Relaxed structures from a DFT study of the Si vacancy at the C core of the basal 30° Shockley partial in SiC (P63mc)

They can include metastable forms and reference structures, such as a clean host or a free molecule. Learned potentials proposed many of the starting structures, and made any amorphous part.

The defect in the dipole's cell (C448Si447, charge +1, net moment 1 μB), relaxed in r2SCAN:
895
Lattice="19.1785 -20.1684 -0.681 18.2296 20.1684 0.7312 0 0 12.3107" pbc="T T T"
Si 20.805 -2.198 0.131
C 15.331 -0.334 0.069
Si 11.608 0.267 0.103
C 17.28 -17.958 0.194
Si 20.85 -17.334 0.199
C 20.888 -5.351 0.242
Si 19.097 -4.728 0.228
C 19.036 -2.833 0.156
C 24.426 -2.798 0.184
Si 15.469 -2.218 0.185
Si 26.205 -2.136 0.197
C 15.558 -15.437 0.287
C 20.897 -15.443 0.252
Si 19.121 -14.81 0.262
C 19.145 -12.914 0.292
C 24.503 -12.922 0.317
Si 15.587 -12.291 0.325
Si 20.929 -12.289 0.293
C 15.592 -10.404 0.324
C 20.932 -10.397 0.303
Si 17.369 -9.773 0.302
Si 22.713 -9.759 0.325
C 17.356 -7.878 0.284
C 22.702 -7.858 0.318
Si 15.578 -7.263 0.299
Si 20.914 -7.242 0.284
C 15.549 -5.375 0.27
Si 13.776 -4.755 0.311
Si 24.469 -4.693 0.278
C 13.721 -2.861 0.268
C 13.808 -12.907 0.365
C 10.259 -10.398 0.428
C 26.287 -10.396 0.387
Si 12.041 -9.79 0.375
C 12.037 -7.907 0.357
Si 10.256 -7.334 0.417
Si 26.283 -7.206 0.393
C 10.252 -5.472 0.427
C 26.278 -5.295 0.359
Si 28.071 -9.76 0.453
C 28.066 -7.85 0.479
Si 8.511 -4.831 0.499
Si 29.897 -4.696 0.545
C 8.737 -2.877 0.537
C 10.226 -2.706 0.467
C 31.677 -5.347 0.599
C 29.944 -2.799 0.606
C 3.258 -2.841 0.671
Si 5.042 -2.216 0.656
Si 31.759 -2.191 0.692
Si 8.817 0.272 0.718
C 5.131 -0.325 0.752
C 31.885 -0.296 0.839
Si 3.362 0.314 0.779
Si 35.433 0.321 0.841
Si 30.145 0.343 0.912
C 3.448 2.201 0.878
C 8.862 2.15 1.014
C 30.205 2.241 1.027
Si 7.062 2.798 0.951
Si 33.747 2.843 0.963
C 7.095 4.694 1.003
Si 5.308 5.344 0.97
Si 7.111 7.871 1.044
Si 28.48 2.967 1.143
Si 10.694 5.311 1.127
Si 32.022 5.37 1.071
C 10.689 7.222 1.127
C 28.491 4.823 1.164
Si 26.71 5.415 1.241
C 26.709 7.293 1.233
Si 12.472 7.86 1.206
Si 28.489 7.895 1.173
C 12.466 9.759 1.217
Si 24.928 10.392 1.228
C 24.935 12.278 1.224
Si 12.475 12.928 1.25
C 24.993 2.251 1.316
C 12.488 4.684 1.255
C 23.179 4.751 1.322
Si 16.072 5.349 1.324
Si 21.401 5.371 1.342
C 16.05 7.246 1.282
C 21.383 7.264 1.309
Si 17.827 7.876 1.304
Si 23.153 7.893 1.285
C 17.82 9.766 1.293
C 23.152 9.775 1.267
Si 14.25 10.394 1.263
Si 19.599 10.399 1.293
C 14.257 12.294 1.284
C 19.61 12.294 1.302
Si 17.833 12.917 1.31
Si 23.164 12.907 1.271
C 17.863 14.807 1.342
C 23.191 14.794 1.303
Si 16.09 15.44 1.342
Si 21.425 15.433 1.34
Si 25.066 0.351 1.436
C 14.312 2.183 1.419
C 19.692 2.215 1.425
Si 12.503 2.785 1.351
Si 17.904 2.835 1.423
Si 23.217 2.862 1.371
C 17.858 4.724 1.356
C 16.146 17.336 1.404
Si 17.938 17.965 1.421
C 23.333 -0.297 1.524
Si 19.786 0.32 1.528
C 18.019 19.86 1.5
C 18.029 -0.323 1.561
Si 14.393 0.292 1.581
C 19.945 -17.959 1.723
Si 18.177 -17.33 1.741
C 16.369 -2.846 1.723
C 21.719 -2.821 1.693
Si 18.131 -2.21 1.68
Si 23.493 -2.18 1.688
C 12.578 -0.37 1.673
C 18.223 -15.44 1.795
Si 16.452 -14.808 1.825
Si 21.798 -14.813 1.801
C 21.822 -12.914 1.831
Si 18.255 -12.291 1.835
C 18.259 -10.402 1.84
Si 20.038 -9.767 1.839
C 14.694 -7.886 1.847
C 20.026 -7.87 1.824
Si 18.244 -7.253 1.816
C 18.214 -5.364 1.778
C 23.576 -5.331 1.819
Si 16.432 -4.739 1.79
Si 21.775 -4.716 1.774
C 10.97 -2.855 1.767
C 27.205 -2.718 1.817
Si 12.776 -2.244 1.757
C 16.474 -12.914 1.855
Si 12.927 -12.284 1.915
Si 23.607 -12.289 1.853
C 12.93 -10.405 1.908
C 23.609 -10.392 1.871
Si 14.705 -9.779 1.868
Si 25.393 -9.753 1.916
C 25.385 -7.842 1.921
Si 12.916 -7.286 1.884
Si 23.594 -7.226 1.862
C 12.892 -5.392 1.864
Si 11.114 -4.83 1.934
Si 27.19 -4.651 1.905
Si 9.364 -9.791 1.978
C 9.364 -7.914 1.965
Si 7.595 -7.287 2.021
Si 28.966 -7.218 2.036
C 7.612 -5.395 2.043
C 28.976 -5.313 2.053
Si 5.851 -4.749 2.106
Si 7.728 -2.251 2.134
Si 29.053 -2.158 2.146
Si 32.587 -4.72 2.162
C 5.934 -2.855 2.155
C 32.641 -2.823 2.23
Si 2.371 -2.206 2.218
C 7.857 -0.36 2.232
Si 34.442 -2.2 2.27
C 2.447 -0.312 2.294
Si 0.686 0.319 2.318
Si 6.048 0.294 2.293
Si 27.633 0.547 2.348
C 34.531 -0.305 2.369
Si 32.769 0.328 2.404
Si 4.355 2.823 2.437
C 29.275 -0.292 2.457
C 6.141 2.179 2.455
C 32.851 2.218 2.498
C 4.401 4.715 2.492
Si 9.787 2.753 2.637
Si 31.096 2.858 2.568
C 9.793 4.662 2.635
C 31.129 4.747 2.616
Si 8.002 5.322 2.566
C 8.008 7.231 2.588
C 27.618 2.366 2.706
Si 29.372 5.412 2.695
C 29.379 7.29 2.705
Si 9.793 7.86 2.656
C 9.787 9.763 2.682
Si 11.571 10.399 2.747
Si 25.848 2.914 2.825
C 25.826 4.788 2.799
Si 13.392 5.332 2.796
Si 24.052 5.393 2.845
C 13.374 7.234 2.759
C 18.72 7.255 2.849
C 24.042 7.279 2.822
Si 15.154 7.869 2.809
Si 20.493 7.883 2.846
Si 25.817 7.895 2.778
C 15.146 9.761 2.807
C 20.488 9.771 2.831
C 25.815 9.771 2.76
Si 16.928 10.396 2.83
Si 22.264 10.401 2.81
C 11.571 12.306 2.774
C 16.937 12.293 2.844
C 22.275 12.292 2.812
Si 15.157 12.918 2.833
Si 20.501 12.916 2.841
C 11.6 2.136 2.898
C 22.347 2.229 2.929
Si 15.226 2.823 2.943
Si 20.568 2.846 2.95
C 15.184 4.712 2.863
C 20.522 4.735 2.892
Si 18.741 5.36 2.887
C 15.186 14.811 2.865
C 20.53 14.804 2.872
Si 18.76 15.438 2.89
C 18.816 17.332 2.948
C 26.048 -0.247 2.99
Si 22.434 0.334 3.043
C 17.022 2.204 2.97
C 15.369 -0.337 3.109
C 20.683 -0.311 3.086
Si 17.125 0.309 3.076
C 19.033 -2.833 3.234
Si 15.456 -2.223 3.239
Si 20.801 -2.198 3.21
C 17.28 -17.957 3.271
Si 20.845 -17.332 3.275
C 20.894 -15.441 3.33
Si 19.119 -14.809 3.339
C 15.552 -5.376 3.343
C 20.887 -5.351 3.32
Si 19.096 -4.728 3.306
C 13.686 -2.873 3.301
C 24.441 -2.785 3.262
Si 26.232 -2.116 3.281
Si 11.77 0.253 3.291
C 15.558 -15.436 3.364
C 13.809 -12.908 3.443
C 19.144 -12.913 3.37
C 24.501 -12.918 3.394
Si 15.588 -12.293 3.402
Si 20.927 -12.288 3.371
C 15.594 -10.407 3.401
C 20.931 -10.396 3.381
Si 17.37 -9.774 3.38
Si 22.713 -9.76 3.403
C 12.034 -7.902 3.434
C 17.359 -7.879 3.36
C 22.701 -7.859 3.396
Si 15.581 -7.265 3.376
Si 20.914 -7.242 3.362
C 26.28 -5.295 3.435
Si 13.773 -4.765 3.382
Si 24.474 -4.687 3.356
C 10.258 -10.398 3.507
C 26.288 -10.396 3.464
Si 12.039 -9.787 3.453
Si 28.071 -9.76 3.53
Si 10.255 -7.307 3.487
Si 26.283 -7.206 3.47
C 10.249 -5.425 3.491
C 28.066 -7.849 3.556
Si 8.479 -4.8 3.594
Si 29.896 -4.697 3.628
Si 10.202 -2.321 3.571
C 31.677 -5.347 3.677
C 8.473 -2.929 3.667
C 3.248 -2.842 3.737
C 29.94 -2.801 3.696
Si 5.028 -2.217 3.722
Si 31.755 -2.186 3.777
C 5.102 -0.324 3.801
Si 3.344 0.315 3.841
C 31.867 -0.293 3.936
Si 8.599 0.274 3.874
Si 35.435 0.321 3.918
Si 30.106 0.351 4.007
C 3.44 2.203 3.954
Si 7.042 2.813 4.034
Si 33.747 2.844 4.04
Si 5.303 5.35 4.048
C 8.819 2.147 4.098
C 30.207 2.239 4.111
C 7.086 4.702 4.081
Si 32.023 5.369 4.148
Si 7.111 7.869 4.121
C 10.215 -0.515 4.164
Si 28.475 2.923 4.23
C 28.487 4.799 4.246
Si 10.701 5.311 4.202
C 10.691 7.221 4.204
C 12.501 4.693 4.328
Si 26.712 5.409 4.32
C 26.71 7.29 4.31
Si 12.474 7.861 4.283
Si 28.489 7.897 4.252
C 12.467 9.759 4.294
C 23.152 9.776 4.344
Si 14.251 10.394 4.34
Si 24.928 10.395 4.305
C 24.935 12.282 4.299
Si 12.475 12.927 4.328
Si 23.164 12.909 4.346
C 24.992 2.26 4.39
Si 12.537 2.803 4.42
Si 23.217 2.863 4.447
C 17.859 4.724 4.433
C 23.178 4.752 4.399
Si 16.073 5.35 4.401
Si 21.4 5.371 4.419
C 16.051 7.246 4.36
C 21.382 7.264 4.387
Si 17.827 7.877 4.381
Si 23.153 7.893 4.362
C 17.82 9.766 4.371
Si 19.599 10.399 4.371
C 14.257 12.295 4.362
C 19.61 12.294 4.379
Si 17.833 12.917 4.388
C 17.863 14.807 4.42
C 23.188 14.795 4.374
Si 16.09 15.44 4.419
Si 21.422 15.433 4.414
Si 25.104 0.368 4.497
C 14.352 2.193 4.49
C 19.693 2.214 4.504
Si 17.907 2.835 4.5
C 16.147 17.335 4.48
Si 17.937 17.965 4.498
C 18.025 -0.32 4.642
C 23.35 -0.288 4.586
Si 14.529 0.3 4.649
Si 19.783 0.319 4.607
C 18.019 19.86 4.577
C 12.842 -0.368 4.728
C 19.944 -17.959 4.802
Si 18.176 -17.33 4.82
C 16.354 -2.844 4.796
C 21.719 -2.817 4.769
Si 18.122 -2.208 4.755
Si 23.495 -2.173 4.761
C 18.222 -15.44 4.873
Si 16.451 -14.808 4.904
Si 21.793 -14.808 4.879
C 16.474 -12.914 4.934
C 21.819 -12.911 4.909
Si 18.254 -12.291 4.914
Si 23.607 -12.288 4.932
C 18.259 -10.402 4.918
C 23.609 -10.392 4.949
Si 14.709 -9.783 4.945
Si 20.038 -9.767 4.917
C 14.705 -7.898 4.925
C 20.025 -7.87 4.902
Si 18.243 -7.253 4.894
Si 23.594 -7.226 4.938
C 12.926 -5.428 4.942
C 18.212 -5.363 4.856
C 23.576 -5.331 4.894
Si 16.427 -4.739 4.867
Si 21.775 -4.714 4.851
C 27.196 -2.728 4.898
Si 12.862 -2.261 4.869
Si 12.927 -12.282 4.992
C 12.93 -10.402 4.985
Si 25.393 -9.753 4.993
C 9.367 -7.898 5.041
C 25.385 -7.842 4.999
Si 12.932 -7.297 4.962
Si 11.158 -4.848 5.015
Si 27.187 -4.654 4.983
C 11.16 -3.016 4.986
Si 9.367 -9.781 5.054
Si 7.591 -7.285 5.104
Si 28.965 -7.22 5.114
C 7.596 -5.411 5.129
C 28.974 -5.317 5.132
Si 5.835 -4.756 5.188
Si 32.589 -4.721 5.239
Si 7.606 -2.246 5.215
Si 29.024 -2.147 5.225
C 5.855 -2.869 5.252
C 32.647 -2.826 5.306
Si 2.371 -2.206 5.297
Si 34.446 -2.2 5.347
C 7.622 -0.355 5.318
C 2.452 -0.311 5.376
C 34.54 -0.305 5.445
Si 0.687 0.319 5.398
Si 5.937 0.31 5.383
C 29.163 -0.262 5.518
Si 32.783 0.33 5.474
C 6.108 2.193 5.533
Si 4.34 2.837 5.516
C 32.856 2.22 5.575
Si 31.101 2.86 5.642
C 4.393 4.725 5.57
Si 8.005 5.32 5.641
Si 9.804 2.75 5.694
C 9.799 4.66 5.707
C 31.13 4.749 5.693
C 8.01 7.23 5.665
Si 9.793 7.859 5.733
C 27.589 2.37 5.78
Si 29.374 5.415 5.765
C 13.374 7.236 5.838
C 29.379 7.292 5.78
C 9.788 9.763 5.759
C 25.817 9.776 5.836
Si 11.571 10.399 5.824
C 10.255 -0.527 5.91
C 11.64 2.157 5.948
Si 25.834 2.925 5.9
C 15.187 4.716 5.944
C 25.82 4.795 5.878
Si 13.395 5.336 5.876
Si 24.049 5.397 5.923
C 18.719 7.255 5.927
C 24.041 7.282 5.899
Si 15.155 7.869 5.888
Si 20.493 7.883 5.924
Si 25.817 7.898 5.854
C 15.146 9.762 5.885
C 20.488 9.771 5.909
Si 16.928 10.396 5.908
Si 22.264 10.401 5.888
C 11.571 12.305 5.852
C 16.938 12.294 5.922
C 22.276 12.293 5.89
Si 15.158 12.918 5.91
Si 20.502 12.916 5.919
C 15.188 14.81 5.943
C 20.53 14.805 5.95
C 25.941 -0.284 6.046
C 22.35 2.229 6.008
Si 15.235 2.828 6.024
Si 20.568 2.845 6.029
C 20.522 4.734 5.97
Si 18.741 5.36 5.966
Si 18.761 15.438 5.968
C 18.816 17.333 6.026
Si 22.443 0.334 6.114
Si 27.587 0.551 6.142
C 17.029 2.207 6.053
C 15.4 -0.331 6.222
C 20.687 -0.311 6.165
Si 11.88 0.269 6.177
Si 17.141 0.313 6.176
C 19.025 -2.831 6.313
C 24.424 -2.797 6.34
Si 15.479 -2.219 6.341
Si 20.799 -2.198 6.288
C 17.28 -17.958 6.351
Si 20.843 -17.33 6.355
C 15.558 -15.436 6.443
C 20.893 -15.44 6.408
Si 19.118 -14.808 6.418
C 19.143 -12.913 6.448
Si 20.927 -12.287 6.449
C 17.36 -7.88 6.44
Si 20.913 -7.241 6.44
C 15.558 -5.379 6.425
C 20.886 -5.35 6.398
Si 19.093 -4.727 6.384
Si 24.468 -4.693 6.434
C 13.732 -2.871 6.421
Si 26.204 -2.136 6.352
C 13.809 -12.907 6.521
C 24.504 -12.922 6.472
Si 15.588 -12.292 6.482
C 15.594 -10.407 6.481
C 20.931 -10.395 6.46
C 26.288 -10.397 6.541
Si 12.039 -9.783 6.532
Si 17.37 -9.774 6.459
Si 22.713 -9.758 6.481
C 12.036 -7.899 6.512
C 22.702 -7.857 6.474
Si 15.583 -7.265 6.454
Si 26.283 -7.206 6.549
C 26.277 -5.295 6.515
Si 13.782 -4.764 6.463
Si 10.255 -2.332 6.493
C 10.258 -10.394 6.585
Si 28.071 -9.76 6.608
C 28.066 -7.849 6.634
Si 10.257 -7.296 6.571
C 10.252 -5.425 6.572
Si 8.485 -4.79 6.654
Si 29.898 -4.695 6.701
C 8.495 -2.91 6.697
C 31.678 -5.347 6.754
C 3.233 -2.844 6.828
C 29.944 -2.799 6.761
Si 5.003 -2.218 6.814
Si 31.76 -2.19 6.848
Si 8.678 0.248 6.767
C 5.079 -0.324 6.915
Si 3.334 0.317 6.941
C 31.886 -0.296 6.995
Si 35.435 0.321 6.999
C 3.434 2.206 7.035
Si 30.146 0.343 7.067
Si 7.057 2.794 7.099
Si 33.747 2.843 7.119
Si 5.307 5.344 7.123
C 8.856 2.117 7.151
C 30.205 2.241 7.182
C 7.095 4.691 7.155
Si 32.022 5.37 7.226
Si 7.112 7.869 7.198
Si 28.48 2.967 7.298
C 28.491 4.824 7.32
Si 10.7 5.31 7.278
C 10.691 7.221 7.281
Si 28.489 7.898 7.329
C 12.499 4.697 7.407
Si 26.71 5.416 7.397
C 16.051 7.247 7.44
C 26.709 7.295 7.388
Si 12.473 7.86 7.362
Si 23.153 7.894 7.44
C 12.467 9.759 7.372
C 17.821 9.767 7.449
C 23.151 9.776 7.423
Si 14.251 10.394 7.418
Si 19.599 10.4 7.449
Si 24.928 10.394 7.384
C 14.257 12.295 7.439
C 24.934 12.277 7.38
Si 12.475 12.928 7.405
Si 23.163 12.906 7.427
C 24.992 2.251 7.471
Si 12.533 2.807 7.491
Si 23.216 2.863 7.527
C 17.858 4.725 7.514
C 23.178 4.751 7.478
Si 16.072 5.351 7.483
Si 21.4 5.371 7.498
C 21.383 7.264 7.465
Si 17.827 7.877 7.46
C 19.611 12.295 7.458
Si 17.834 12.918 7.466
C 17.865 14.808 7.499
C 23.183 14.791 7.459
Si 16.091 15.441 7.498
Si 21.419 15.432 7.496
Si 25.065 0.352 7.592
C 14.341 2.193 7.567
C 19.693 2.215 7.585
Si 17.906 2.836 7.583
C 16.149 17.336 7.56
Si 17.941 17.965 7.579
C 18.03 -0.32 7.736
C 23.331 -0.297 7.681
Si 14.471 0.302 7.725
Si 19.786 0.32 7.693
C 18.022 19.86 7.66
C 21.716 -2.82 7.849
Si 18.125 -2.208 7.845
Si 23.491 -2.18 7.843
C 12.721 -0.355 7.782
C 19.945 -17.96 7.882
Si 18.177 -17.33 7.899
C 18.212 -5.362 7.937
Si 16.427 -4.737 7.95
Si 21.774 -4.715 7.93
C 16.357 -2.842 7.897
C 18.223 -15.44 7.952
Si 16.452 -14.808 7.982
Si 21.797 -14.812 7.955
C 16.474 -12.914 8.012
C 21.821 -12.914 7.986
Si 18.255 -12.291 7.992
Si 23.608 -12.289 8.008
C 18.259 -10.401 7.997
C 23.609 -10.392 8.026
Si 14.705 -9.777 8.023
Si 20.038 -9.766 7.995
C 14.697 -7.887 8.002
C 20.025 -7.869 7.981
Si 12.921 -7.278 8.038
Si 18.243 -7.252 7.973
Si 23.594 -7.226 8.017
C 12.902 -5.395 8.021
C 23.575 -5.331 7.975
C 27.205 -2.718 7.972
Si 12.827 -2.24 7.953
Si 12.926 -12.281 8.07
C 12.929 -10.401 8.063
Si 9.367 -9.779 8.133
Si 25.393 -9.753 8.07
C 9.368 -7.895 8.122
C 25.385 -7.842 8.076
Si 11.132 -4.785 8.087
Si 27.19 -4.65 8.06
C 11.091 -2.894 8.104
Si 7.593 -7.282 8.178
Si 28.966 -7.218 8.191
C 7.604 -5.406 8.2
C 28.976 -5.313 8.208
Si 5.845 -4.751 8.263
Si 32.588 -4.719 8.318
C 5.887 -2.858 8.323
Si 7.661 -2.252 8.267
Si 29.054 -2.158 8.301
C 32.642 -2.823 8.386
Si 2.375 -2.207 8.386
Si 34.443 -2.2 8.426
C 7.801 -0.362 8.354
Si 6.027 0.298 8.442
C 2.452 -0.312 8.469
C 34.532 -0.305 8.525
Si 0.689 0.319 8.483
Si 27.633 0.547 8.503
C 29.275 -0.292 8.612
Si 32.77 0.328 8.56
C 6.135 2.182 8.607
Si 4.353 2.827 8.59
C 4.4 4.718 8.646
C 32.852 2.218 8.653
Si 31.097 2.858 8.723
Si 8.004 5.32 8.716
C 8.009 7.23 8.742
Si 9.794 2.744 8.766
C 9.794 4.657 8.781
C 31.129 4.747 8.771
Si 9.792 7.86 8.809
C 9.787 9.763 8.836
C 27.618 2.366 8.861
Si 29.372 5.413 8.851
C 13.373 7.235 8.917
C 29.379 7.291 8.859
Si 25.819 7.899 8.933
C 25.818 9.776 8.916
Si 11.571 10.399 8.902
C 11.571 12.306 8.929
C 11.621 2.162 9.021
Si 25.849 2.915 8.981
C 15.182 4.712 9.024
C 20.522 4.735 9.049
C 25.826 4.789 8.954
Si 13.39 5.334 8.956
Si 18.741 5.36 9.045
Si 24.052 5.394 9
C 18.72 7.255 9.006
C 24.043 7.281 8.977
Si 15.153 7.869 8.967
Si 20.493 7.884 9.002
C 15.146 9.762 8.963
C 20.488 9.771 8.986
Si 16.928 10.396 8.985
Si 22.264 10.402 8.967
C 16.938 12.294 9
C 22.275 12.292 8.971
Si 15.157 12.919 8.988
Si 20.502 12.916 8.999
C 15.186 14.811 9.021
C 20.532 14.805 9.033
Si 18.762 15.438 9.049
C 26.048 -0.247 9.144
C 17.017 2.204 9.133
C 22.347 2.229 9.086
Si 15.222 2.823 9.104
Si 20.567 2.846 9.108
C 18.819 17.332 9.111
C 20.683 -0.311 9.248
Si 22.434 0.335 9.201
C 15.342 -0.332 9.304
Si 11.814 0.287 9.276
Si 17.112 0.31 9.255
C 17.28 -17.958 9.428
Si 20.852 -17.335 9.432
C 19.033 -2.832 9.394
C 24.441 -2.785 9.416
Si 15.448 -2.219 9.431
Si 20.802 -2.198 9.368
Si 26.232 -2.117 9.436
C 15.559 -15.436 9.52
C 20.898 -15.444 9.485
Si 19.121 -14.811 9.495
C 19.145 -12.914 9.526
C 24.502 -12.92 9.549
Si 20.929 -12.289 9.526
C 20.932 -10.397 9.537
Si 17.369 -9.772 9.536
C 17.356 -7.877 9.517
Si 15.577 -7.26 9.531
Si 20.914 -7.242 9.518
C 15.545 -5.371 9.505
C 20.887 -5.351 9.477
Si 13.764 -4.752 9.544
Si 19.095 -4.727 9.463
Si 24.474 -4.687 9.511
C 13.671 -2.857 9.527
C 13.81 -12.907 9.598
Si 15.588 -12.291 9.558
C 15.592 -10.404 9.558
C 26.287 -10.396 9.618
Si 12.038 -9.781 9.608
Si 22.713 -9.76 9.558
C 12.034 -7.893 9.59
C 22.701 -7.859 9.552
Si 10.259 -7.289 9.648
Si 26.283 -7.206 9.625
C 26.28 -5.295 9.59
C 10.259 -10.395 9.66
Si 28.071 -9.76 9.685
C 28.066 -7.849 9.711
C 10.256 -5.396 9.657
Si 8.478 -4.794 9.73
Si 10.211 -2.332 9.715
C 10.241 -0.514 9.65
C 31.677 -5.347 9.832
Si 29.896 -4.697 9.783
C 8.479 -2.925 9.78
C 3.264 -2.84 9.911
C 29.94 -2.801 9.851
Si 5.054 -2.22 9.898
Si 31.755 -2.186 9.932
C 5.15 -0.327 9.987
Si 3.371 0.311 10.013
Si 8.657 0.285 9.971
C 31.866 -0.293 10.091
Si 35.435 0.321 10.076
C 3.45 2.2 10.112
Si 30.105 0.351 10.162
C 8.838 2.151 10.243
Si 7.053 2.811 10.18
Si 33.747 2.844 10.196
C 7.089 4.7 10.234
Si 5.305 5.347 10.201
C 30.207 2.239 10.266
Si 32.023 5.37 10.303
Si 7.111 7.87 10.275
Si 28.475 2.923 10.385
C 28.487 4.799 10.401
Si 10.695 5.313 10.353
C 10.689 7.223 10.357
Si 12.472 7.86 10.44
Si 28.489 7.898 10.406
C 24.993 2.26 10.545
C 12.49 4.69 10.487
Si 26.712 5.41 10.475
C 16.05 7.245 10.517
C 21.383 7.264 10.542
C 26.71 7.291 10.465
Si 17.827 7.876 10.538
Si 23.154 7.894 10.517
C 12.466 9.759 10.45
C 17.82 9.766 10.527
C 23.152 9.776 10.5
Si 14.251 10.394 10.496
Si 19.599 10.399 10.527
Si 24.928 10.395 10.462
C 14.257 12.295 10.517
C 19.61 12.294 10.536
C 24.936 12.282 10.458
Si 12.475 12.927 10.483
Si 17.833 12.917 10.544
Si 23.166 12.91 10.505
C 23.194 14.797 10.539
Si 12.512 2.797 10.575
Si 23.218 2.864 10.602
C 17.856 4.724 10.591
C 23.179 4.752 10.554
Si 16.07 5.348 10.561
Si 21.401 5.372 10.575
C 17.864 14.807 10.577
Si 16.09 15.44 10.575
Si 21.428 15.434 10.576
C 16.148 17.335 10.638
C 23.353 -0.288 10.741
Si 25.106 0.369 10.652
C 14.318 2.186 10.65
C 19.688 2.214 10.662
Si 17.9 2.834 10.66
Si 17.939 17.965 10.657
C 18.02 19.86 10.738
C 18.014 -0.321 10.809
Si 14.422 0.297 10.829
Si 19.778 0.32 10.769
C 21.723 -2.818 10.924
Si 18.126 -2.209 10.917
Si 23.498 -2.173 10.916
C 12.642 -0.358 10.921
C 19.949 -17.961 10.958
Si 18.178 -17.331 10.975
C 18.224 -15.441 11.029
Si 21.799 -14.814 11.034
Si 18.242 -7.252 11.05
C 18.211 -5.362 11.013
C 23.577 -5.331 11.049
Si 16.427 -4.737 11.025
Si 21.777 -4.714 11.007
C 16.362 -2.842 10.965
Si 16.452 -14.808 11.059
C 16.474 -12.914 11.089
C 21.822 -12.915 11.064
Si 12.927 -12.282 11.146
Si 18.255 -12.291 11.069
Si 23.608 -12.289 11.087
C 12.93 -10.402 11.139
C 18.259 -10.401 11.074
C 23.61 -10.392 11.104
Si 14.705 -9.777 11.1
Si 20.038 -9.767 11.073
Si 25.393 -9.753 11.148
C 14.694 -7.885 11.08
C 20.024 -7.87 11.058
Si 12.918 -7.282 11.118
Si 23.595 -7.226 11.093
C 12.895 -5.389 11.106
Si 27.188 -4.654 11.138
C 27.196 -2.728 11.053
Si 12.781 -2.238 11.095
Si 9.367 -9.786 11.206
C 9.368 -7.905 11.193
C 25.386 -7.842 11.154
Si 11.116 -4.829 11.209
Si 7.596 -7.289 11.259
Si 28.965 -7.22 11.269
C 7.611 -5.403 11.285
C 28.974 -5.317 11.287
Si 5.853 -4.752 11.349
Si 32.589 -4.721 11.394
C 5.94 -2.86 11.43
C 10.976 -2.894 11.421
Si 7.726 -2.252 11.361
Si 29.024 -2.147 11.38
C 32.646 -2.826 11.461
Si 2.38 -2.207 11.458
Si 34.444 -2.2 11.502
C 7.817 -0.366 11.507
C 2.465 -0.312 11.536
C 34.538 -0.306 11.6
Si 0.694 0.318 11.556
Si 6.047 0.295 11.555
Si 32.781 0.33 11.629
C 29.163 -0.262 11.673
C 6.142 2.181 11.689
C 32.855 2.219 11.73
Si 4.359 2.825 11.671
C 4.402 4.716 11.725
Si 31.1 2.86 11.797
C 31.13 4.749 11.848
Si 7.998 5.328 11.796
C 8.006 7.234 11.821
C 27.59 2.37 11.935
Si 9.783 2.781 11.85
C 9.788 4.678 11.861
Si 29.374 5.415 11.92
C 29.379 7.292 11.933
Si 9.792 7.86 11.888
C 9.787 9.763 11.914
C 25.82 4.795 12.033
Si 13.385 5.329 12.034
C 13.371 7.232 11.995
Si 15.152 7.868 12.044
Si 25.818 7.897 12.01
C 15.145 9.761 12.041
C 25.817 9.774 11.992
Si 11.57 10.399 11.98
Si 22.264 10.401 12.044
C 11.571 12.305 12.007
C 22.276 12.293 12.046
C 11.585 2.163 12.111
Si 25.834 2.925 12.055
C 15.178 4.709 12.101
C 20.523 4.735 12.125
Si 18.742 5.36 12.121
Si 24.049 5.397 12.078
C 18.72 7.255 12.082
C 24.041 7.282 12.054
Si 20.493 7.883 12.079
C 20.489 9.771 12.064
Si 16.927 10.396 12.063
C 16.937 12.293 12.078
Si 15.157 12.918 12.066
Si 20.502 12.916 12.075
C 15.187 14.81 12.098
C 20.532 14.805 12.108
Si 18.762 15.438 12.125
C 25.943 -0.284 12.201
C 17.011 2.204 12.21
C 22.35 2.229 12.162
Si 15.212 2.819 12.184
Si 20.569 2.846 12.184
C 18.821 17.333 12.185
C 20.691 -0.311 12.318
Si 17.105 0.312 12.33
Si 22.446 0.335 12.267
Si 27.588 0.551 12.297
